Relaxed surfaces of Ge5As6O25 (R-3)

Miller indices refer to the conventional cell with roughly a = 8.3 Å, c = 25.8 Å. A slab's termination, or an adsorbate's site, needn't be the most stable one. Unless it was free, the lattice is the bulk crystal's, which may come from another functional.

A (11-20) slab (18 As, 15 Ge and 75 O atoms), relaxed in r2SCAN+rVV10:
108
Lattice="9.8587 0 0 3.1004 12.4182 0 0 0 27.6629" pbc="T T F"
O 9.904 7.108 6.412
O 1.666 3.117 6.964
O 5.775 11.057 7.037
As 9.946 7.482 7.958
O 9.023 8.902 8.34
O 3.553 0.937 8.441
As 1.254 2.589 8.412
As 6.204 11.672 8.446
O 0.585 0.997 8.513
O 11.677 7.424 8.507
O 9.158 6.376 9.084
O 9.785 3.489 9.161
O 7.624 11.041 9.212
O 5.799 1.417 9.639
O 2.429 2.838 9.694
O 5.011 11.509 9.734
O 8.336 0.507 9.849
O 10.778 9.695 9.813
Ge 8.947 10.027 9.758
Ge 4.019 1.953 9.857
Ge 9.882 5.033 9.929
Ge 2.582 6.819 9.965
Ge 3.425 12.386 9.969
O 4.202 6.074 10.159
O 1.58 5.523 10.53
As 6.848 0.551 10.618
O 4.758 3.434 10.701
O 2.903 8.24 10.981
O 8.224 8.989 11.004
O 9.369 11.437 11.019
As 11.817 9.655 11.133
O 2.965 10.988 11.102
O 3.575 0.968 11.338
O 0.654 1.048 11.355
As 4.521 4.933 11.44
O 9.016 4.803 11.452
As 2.113 1.32 12.129
O 6.913 1.387 12.144
O 5.964 5.182 12.257
O 1.927 2.921 12.484
O 3.227 5.161 12.508
O 9.897 7.185 12.518
O 6.988 7.499 12.61
As 7.676 9.005 12.588
O 11.063 9.634 12.613
O 6.475 10.226 12.822
As 9.474 5.577 12.904
O 2.122 0.252 13.467
Ge 6.425 0.826 13.73
O 4.929 0 13.831
Ge 2.488 4.051 13.808
O 10.68 4.843 13.783
O 8.11 5.349 13.844
Ge 6.48 6.209 13.831
O 4.849 7.069 13.819
O 8.807 9.339 13.782
O 4.152 3.08 13.881
O 2.279 7.575 13.88
Ge 10.471 8.368 13.855
Ge 6.534 11.592 13.933
O 10.837 12.166 14.196
O 6.485 2.192 14.841
As 3.485 6.841 14.759
O 1.896 2.784 15.05
As 5.283 3.414 15.075
O 5.971 4.919 15.053
O 3.063 5.234 15.145
O 9.732 7.257 15.155
O 11.032 9.497 15.179
O 6.995 7.236 15.406
O 6.046 11.032 15.519
As 10.846 11.098 15.534
As 8.438 7.485 16.223
O 3.943 7.615 16.211
O 12.305 11.371 16.308
O 9.384 11.45 16.325
As 1.142 2.763 16.53
O 3.59 0.981 16.644
O 9.994 1.43 16.561
O 4.735 3.429 16.659
O 10.056 4.178 16.682
O 8.201 8.984 16.962
As 6.111 11.868 17.045
O 11.379 6.895 17.133
O 8.757 6.344 17.504
Ge 9.534 0.032 17.694
Ge 10.377 5.599 17.698
Ge 3.077 7.385 17.734
Ge 8.941 10.466 17.806
O 4.623 11.911 17.814
O 7.948 0.909 17.929
Ge 4.012 2.391 17.905
O 2.181 2.723 17.85
O 10.53 9.58 17.969
O 7.16 11.001 18.024
O 5.336 1.377 18.451
O 3.174 8.93 18.502
O 3.801 6.042 18.579
O 12.374 11.421 19.15
As 6.755 0.747 19.217
O 1.282 4.995 19.156
O 9.406 11.481 19.221
O 3.936 3.516 19.323
As 11.705 9.829 19.251
As 3.013 4.936 19.705
O 7.184 1.362 20.626
O 11.293 9.301 20.699
O 3.055 5.31 21.251

A (2-1-16) slab (24 As, 20 Ge and 100 O atoms), relaxed in r2SCAN+rVV10:
144
Lattice="12.7994 0 0 -5.2056 13.1449 0 0 0 27.1416" pbc="T T F"
O 3.525 8.253 6.752
O 1.148 1.883 7.398
O 5.073 5.89 7.543
O 6.285 0.899 7.843
O -3.378 11.064 7.835
O 1.323 9.117 8.052
As 2.885 8.334 8.206
O 8.954 0.569 8.577
O 5.449 3.402 8.62
O 11.484 2.099 8.68
As 0.425 2.522 8.672
O 2.903 4.404 8.729
As 4.558 4.941 8.717
O -1.297 8.366 8.685
O 1.996 11.543 8.872
As 2.143 13.132 8.855
O 0.306 4.199 8.955
Ge 5.329 1.774 9.08
Ge -0.001 9.483 9.105
O 2.693 6.959 9.228
O 3.776 1.117 9.339
O 10.319 5.815 9.347
O 3.83 9.393 9.288
As -2.731 10.944 9.289
O -0.937 10.981 9.291
Ge 1.575 5.46 9.422
Ge 10.111 1.529 9.518
O 0.274 6.66 9.737
As -1.43 6.961 9.736
O 9.095 2.844 10.099
O 1.02 1.849 10.199
O 6.585 0.928 10.274
O 4.928 5.473 10.3
O -3.25 9.669 10.288
Ge 2.431 0.822 10.406
O -3.12 12.276 10.371
O 0.788 9.457 10.739
O 10.686 0.476 10.819
O 6.07 8.366 10.819
Ge 4.62 9.348 10.807
O 6.761 3.679 11.115
O 1.823 4.933 11.113
O 5.323 10.957 11.207
O -1.563 7.734 11.273
O 3.025 12.378 11.408
As 8.24 3.094 11.554
O 4.195 3.321 11.683
O 8.612 7.703 11.689
As 4.678 12.428 11.742
O 0.47 12.046 11.835
Ge 5.394 4.784 11.894
Ge -2.798 8.946 11.897
As 0.167 10.405 12.016
O 2.882 1.034 12.109
As 6.996 7.656 12.088
Ge 6.852 0.271 12.2
O 6.697 6.025 12.188
O 3.599 9.001 12.15
O -1.462 10.301 12.277
O 8.145 1.648 12.428
O 9.282 4.158 12.374
As 2.397 5.459 12.579
O 4.027 5.868 12.686
O 8.758 10.167 12.747
As 4.049 2.061 12.815
O 5.539 1.281 12.91
O 1.573 6.948 12.933
Ge 2.333 8.502 13.18
O 1.09 9.748 13.332
O 5.074 12.913 13.281
O 1.903 4.192 13.529
O 6.544 8.443 13.523
O 5.826 4.059 13.618
O -2.332 8.31 13.613
O 11.28 2.754 13.809
O 2.09 12.734 13.86
Ge 10.037 4 13.961
O -2.002 5.554 14.209
O 6.831 11.221 14.232
As 8.321 10.441 14.327
O 3.612 2.334 14.395
O 8.343 6.633 14.456
As 9.973 7.043 14.562
O 4.225 10.854 14.714
O 3.088 8.344 14.767
O 1.032 2.201 14.864
Ge 5.518 12.231 14.941
O 8.771 3.501 14.991
O 5.673 6.477 14.954
O -3.312 11.468 15.033
As -0.597 2.097 15.126
As 5.374 4.846 15.054
Ge 2.368 3.556 15.244
Ge 6.976 7.718 15.248
O 11.9 0.456 15.307
As 7.692 0.074 15.399
O 3.758 4.799 15.452
O 8.175 9.181 15.458
As 4.13 9.408 15.587
O 9.344 0.124 15.734
O 7.047 1.545 15.935
O 1.133 4.768 15.868
O -2.252 7.569 16.029
O 5.609 8.823 16.026
Ge 7.75 3.154 16.335
O 6.3 4.136 16.322
O 1.684 12.026 16.323
O 11.582 3.045 16.403
Ge -2.86 11.68 16.736
O 2.69 0.226 16.771
O 7.442 7.029 16.842
O 2.821 2.833 16.854
O -1.449 10.653 16.943
O 5.784 11.574 16.868
O 3.275 9.658 17.042
As 1.001 5.541 17.406
O -0.703 5.842 17.405
Ge 2.259 10.973 17.624
Ge -2.004 7.042 17.72
O 2.051 6.687 17.795
O -4.206 11.385 17.803
O 0.508 1.521 17.851
As 2.301 1.558 17.853
O 8.54 3.109 17.854
O 9.677 5.543 17.913
Ge -0.428 3.019 18.037
Ge 7.041 10.728 18.062
O -0.735 8.302 18.187
O 10.374 0.959 18.27
As 5.022 12.514 18.287
As 7.812 7.561 18.425
O 9.466 8.098 18.413
O 0.867 4.136 18.457
O 6.92 9.1 18.522
As -0.855 9.98 18.469
O 0.886 10.403 18.462
O 3.415 11.933 18.565
As 9.485 4.168 18.936
O 11.046 3.385 19.089
O 2.948 1.438 19.307
O 6.085 11.603 19.299
O 7.297 6.612 19.598
O -1.578 10.619 19.743
O 8.845 4.249 20.39

A (11-20) slab (30 As, 25 Ge and 125 O atoms), relaxed in r2SCAN+rVV10 with the first 64 atoms held:
180
Lattice="9.8587 0 0 3.1004 12.4182 0 0 0 35.8256" pbc="T T F"
O 4.149 3.172 13.863
O 4.843 7.1 13.983
O 10.863 12.217 14.351
As 3.408 6.847 14.792
O 6.449 2.211 14.898
O 1.873 2.826 15.113
As 5.26 3.444 15.108
O 6.028 4.923 15.111
O 11.107 9.553 15.138
O 3.022 5.243 15.162
O 9.911 7.223 15.193
O 7.056 7.265 15.263
O 6.08 10.997 15.417
As 10.944 11.114 15.676
As 8.494 7.513 16.068
O 3.5 7.63 16.327
O 12.382 11.362 16.482
O 3.457 0.967 16.583
O 0.452 1.286 16.633
As 1.22 2.765 16.636
O 4.606 3.383 16.632
O 8.332 9.075 16.606
O 9.527 11.404 16.552
O 9.889 3.998 16.846
As 6.172 11.781 16.952
O 8.576 6.411 17.393
O 4.737 11.527 17.762
Ge 0 0 17.913
O 5.688 1.395 17.887
Ge 4.035 2.196 17.913
O 2.33 3.037 17.882
Ge 9.904 5.39 17.913
O 1.55 6.209 17.913
Ge 3.055 7.028 17.913
O 10.629 9.381 17.944
Ge 8.924 10.222 17.913
O 7.271 11.024 17.938
O 8.222 0.891 18.064
O 4.383 6.007 18.432
As 6.787 0.638 18.873
O 3.07 8.42 18.979
O 4.627 3.344 19.22
O 8.353 9.035 19.194
As 11.74 9.653 19.189
O 12.507 11.132 19.193
O 9.502 11.452 19.243
O 3.432 1.014 19.274
O 0.577 1.056 19.344
O 9.459 4.788 19.499
As 4.465 4.905 19.757
As 2.015 1.304 20.15
O 6.879 1.421 20.408
O 3.048 5.195 20.633
O 5.903 5.153 20.563
O 1.852 2.865 20.687
O 9.937 7.176 20.664
O 6.931 7.495 20.714
As 7.699 8.974 20.718
O 11.086 9.592 20.713
O 6.51 10.207 20.928
As 9.551 5.572 21.034
O 2.096 0.202 21.475
O 8.116 5.318 21.843
O 8.81 9.246 21.963
O 9.92 7.12 6.386
O 1.704 3.11 6.979
O 5.781 11.088 7.039
As 9.952 7.488 7.934
O 9.039 8.907 8.325
As 1.263 2.58 8.418
O 3.598 0.943 8.452
O 0.581 0.993 8.508
O 11.676 7.44 8.498
As 6.217 11.685 8.452
O 9.158 6.371 9.047
O 9.784 3.482 9.144
O 7.614 11.013 9.223
O 5.821 1.44 9.7
O 2.42 2.809 9.72
Ge 8.965 10.029 9.746
O 5.031 11.537 9.744
O 10.807 9.764 9.763
O 8.338 0.501 9.878
Ge 4.032 1.955 9.878
Ge 9.876 5.032 9.9
Ge 2.573 6.826 9.954
Ge 3.43 12.393 9.973
O 4.193 6.087 10.176
O 1.579 5.515 10.495
As 6.859 0.546 10.667
O 4.74 3.455 10.716
O 2.886 8.248 10.968
O 8.304 8.937 10.984
O 9.354 11.433 11.03
As 11.818 9.675 11.103
O 2.997 10.983 11.098
O 3.59 0.98 11.359
O 0.655 1.057 11.355
O 9.017 4.807 11.427
As 4.471 4.943 11.462
As 2.114 1.325 12.129
O 6.958 1.354 12.204
O 5.908 5.188 12.297
O 1.909 2.915 12.516
O 3.176 5.191 12.519
O 9.9 7.184 12.515
As 7.697 8.957 12.547
O 6.906 7.5 12.556
O 11.028 9.658 12.564
O 6.55 10.241 12.719
As 9.479 5.576 12.882
O 2.148 0.239 13.448
Ge 6.464 0.833 13.808
Ge 2.464 4.046 13.835
O 10.659 4.832 13.788
O 8.11 5.36 13.813
Ge 6.462 6.198 13.821
O 2.308 7.609 13.805
Ge 10.512 8.401 13.836
O 8.804 9.259 13.782
Ge 6.583 11.583 13.853
O 8.076 12.408 13.881
O 4.883 0.01 21.944
Ge 6.376 0.835 21.973
O 4.155 3.159 22.043
Ge 2.448 4.017 21.989
O 10.651 4.809 22.02
Ge 6.497 6.22 22.004
O 4.849 7.058 22.013
O 2.301 7.586 22.038
Ge 10.495 8.373 21.991
Ge 6.495 11.585 22.018
O 10.811 12.179 22.377
As 3.48 6.843 22.944
O 6.409 2.177 23.107
O 1.931 2.761 23.262
As 5.262 3.461 23.278
O 6.053 4.918 23.269
O 3.059 5.234 23.31
O 9.783 7.228 23.306
O 11.05 9.503 23.31
O 7.051 7.23 23.528
O 6.001 11.064 23.622
As 10.845 11.093 23.696
As 8.488 7.475 24.364
O 3.942 7.611 24.399
O 9.369 11.439 24.466
O 12.304 11.362 24.471
O 9.962 1.435 24.728
As 1.141 2.743 24.723
O 3.605 0.985 24.795
O 4.655 3.481 24.842
O 10.073 4.17 24.858
O 8.219 8.963 25.11
As 6.1 11.873 25.159
O 11.38 6.903 25.33
O 8.766 6.331 25.65
Ge 9.529 0.026 25.853
Ge 10.386 5.593 25.871
Ge 3.083 7.386 25.926
Ge 8.927 10.463 25.948
O 4.621 11.917 25.947
O 7.928 0.881 26.081
Ge 3.995 2.389 26.079
O 2.152 2.654 26.063
O 10.539 9.609 26.105
O 7.139 10.978 26.126
O 5.345 1.405 26.602
O 3.175 8.937 26.682
O 3.801 6.047 26.779
O 1.283 4.978 27.328
O 12.378 11.425 27.317
As 6.742 0.733 27.373
As 11.696 9.838 27.408
O 9.361 11.475 27.374
O 3.92 3.511 27.501
As 3.007 4.93 27.892
O 7.178 1.33 28.787
O 11.255 9.308 28.847
O 3.039 5.299 29.44
